Relaxed structures: Cmcm ZrSi2(021) on P63/mmc Tm(10-10)

2 cells of ZrSi2(021) on 3 of Tm(10-10), with [100] along [1-210]; the film is strained by −0.3% and −3.6% in the plane and +1.5% along its normal. The learned potential PET-MAD placed the film on the substrate, for up to three pairs of terminations. DFT then relaxed up to 6 Å on each side of the interface, with the rest of the substrate held and the rest of the film rigid, and the same atoms of each slab alone.

The interface (32 Si, 24 Tm and 16 Zr atoms), relaxed in r2SCAN+rVV10:
72
Lattice="3.5479 0 0 0 16.4743 0 0 0 38.4" pbc="T T F"
Tm 1.762 4.117 7.072
Tm 1.762 9.609 7.072
Tm 1.762 15.1 7.072
Tm 3.536 1.368 8.228
Tm 3.536 6.859 8.228
Tm 3.536 12.351 8.228
Tm 3.542 4.117 10.203
Tm 3.542 9.608 10.203
Tm 3.542 15.1 10.203
Tm 1.769 1.37 11.31
Tm 1.769 6.862 11.31
Tm 1.769 12.353 11.31
Tm 1.772 4.179 13.365
Tm 1.772 9.483 13.377
Tm 1.771 14.992 13.659
Tm 3.546 12.083 14.056
Tm 3.546 1.405 14.21
Tm 3.546 6.927 14.396
Tm 0.001 4.292 16.383
Tm 0.001 9.794 16.619
Tm 1.775 12.708 16.644
Tm 1.774 1.723 16.951
Tm 0.002 15.469 17.188
Tm 1.775 6.926 17.523
Si 1.776 3.986 18.633
Si 0.002 11.993 18.654
Si 1.776 0.118 19.2
Si 0.002 8.394 19.174
Zr 0.002 2.133 19.943
Zr 1.776 13.886 19.869
Zr 0.002 5.652 19.964
Zr 1.776 10.341 19.963
Si 1.776 7.631 20.714
Si 0.002 15.852 20.7
Si 1.776 4.058 21.047
Si 0.002 12.3 21.028
Si 1.776 1.948 22.021
Si 0.002 10.187 22.037
Si 1.777 14.984 22.42
Si 0.003 6.766 22.452
Zr 0.002 4.037 23.109
Zr 1.776 12.276 23.094
Zr 0.002 0.45 23.371
Zr 1.776 8.694 23.386
Si 1.778 5.967 24.072
Si 0.004 14.204 24.072
Si 1.775 2.521 24.406
Si 0.001 10.758 24.406
Si 1.776 0.348 25.389
Si 0.002 8.585 25.389
Si 0 5.134 25.722
Si 1.774 13.371 25.722
Zr 0.002 2.432 26.407
Zr 1.776 10.669 26.407
Zr 1.774 7.048 26.67
Zr 0 15.285 26.67
Si 1.778 4.359 27.36
Si 0.004 12.596 27.36
Si 1.774 0.949 27.766
Si 0 9.186 27.766
Si 0.001 7.01 28.723
Si 1.774 15.248 28.723
Si 0.002 3.46 29.075
Si 1.776 11.697 29.075
Zr 0.001 0.746 29.818
Zr 1.775 8.983 29.818
Zr 1.774 5.406 29.961
Zr 0 13.643 29.961
Si 1.779 2.801 30.618
Si 0.005 11.038 30.618
Si 0 7.195 31.061
Si 1.774 15.432 31.061

The strained slab of Cmcm ZrSi2(021) alone (32 Si and 16 Zr atoms), relaxed in r2SCAN+rVV10:
48
Lattice="3.5479 0 0 0 16.4743 0 0 0 25.6" pbc="T T F"
Si 1.782 3.877 6.632
Si 0.009 12.114 6.632
Si 1.783 0.055 7.05
Si 0.009 8.293 7.05
Zr 0.009 5.677 7.749
Zr 1.782 13.914 7.749
Zr 0.009 2.123 7.895
Zr 1.783 10.36 7.895
Si 1.783 7.629 8.619
Si 0.009 15.867 8.619
Si 1.783 4.047 8.959
Si 0.009 12.284 8.959
Si 1.782 1.909 9.935
Si 0.009 10.146 9.935
Si 0.009 6.743 10.328
Si 1.783 14.98 10.328
Zr 0.008 4.036 11.005
Zr 1.782 12.273 11.005
Zr 0.009 0.431 11.303
Zr 1.782 8.668 11.303
Si 1.784 5.959 11.98
Si 0.011 14.196 11.98
Si 1.782 2.512 12.314
Si 0.007 10.749 12.314
Si 1.782 0.339 13.297
Si 0.009 8.576 13.297
Si 0.006 5.125 13.63
Si 1.78 13.363 13.63
Zr 0.008 2.423 14.315
Zr 1.782 10.661 14.315
Zr 1.78 7.039 14.578
Zr 0.006 15.276 14.578
Si 1.785 4.35 15.268
Si 0.011 12.588 15.268
Si 1.78 0.941 15.673
Si 0.006 9.178 15.673
Si 0.007 7.002 16.631
Si 1.781 15.239 16.631
Si 0.008 3.451 16.983
Si 1.782 11.688 16.983
Zr 0.007 0.737 17.726
Zr 1.781 8.974 17.726
Zr 1.78 5.397 17.869
Zr 0.006 13.634 17.869
Si 1.785 2.792 18.526
Si 0.011 11.029 18.526
Si 0.006 7.186 18.968
Si 1.78 15.423 18.968
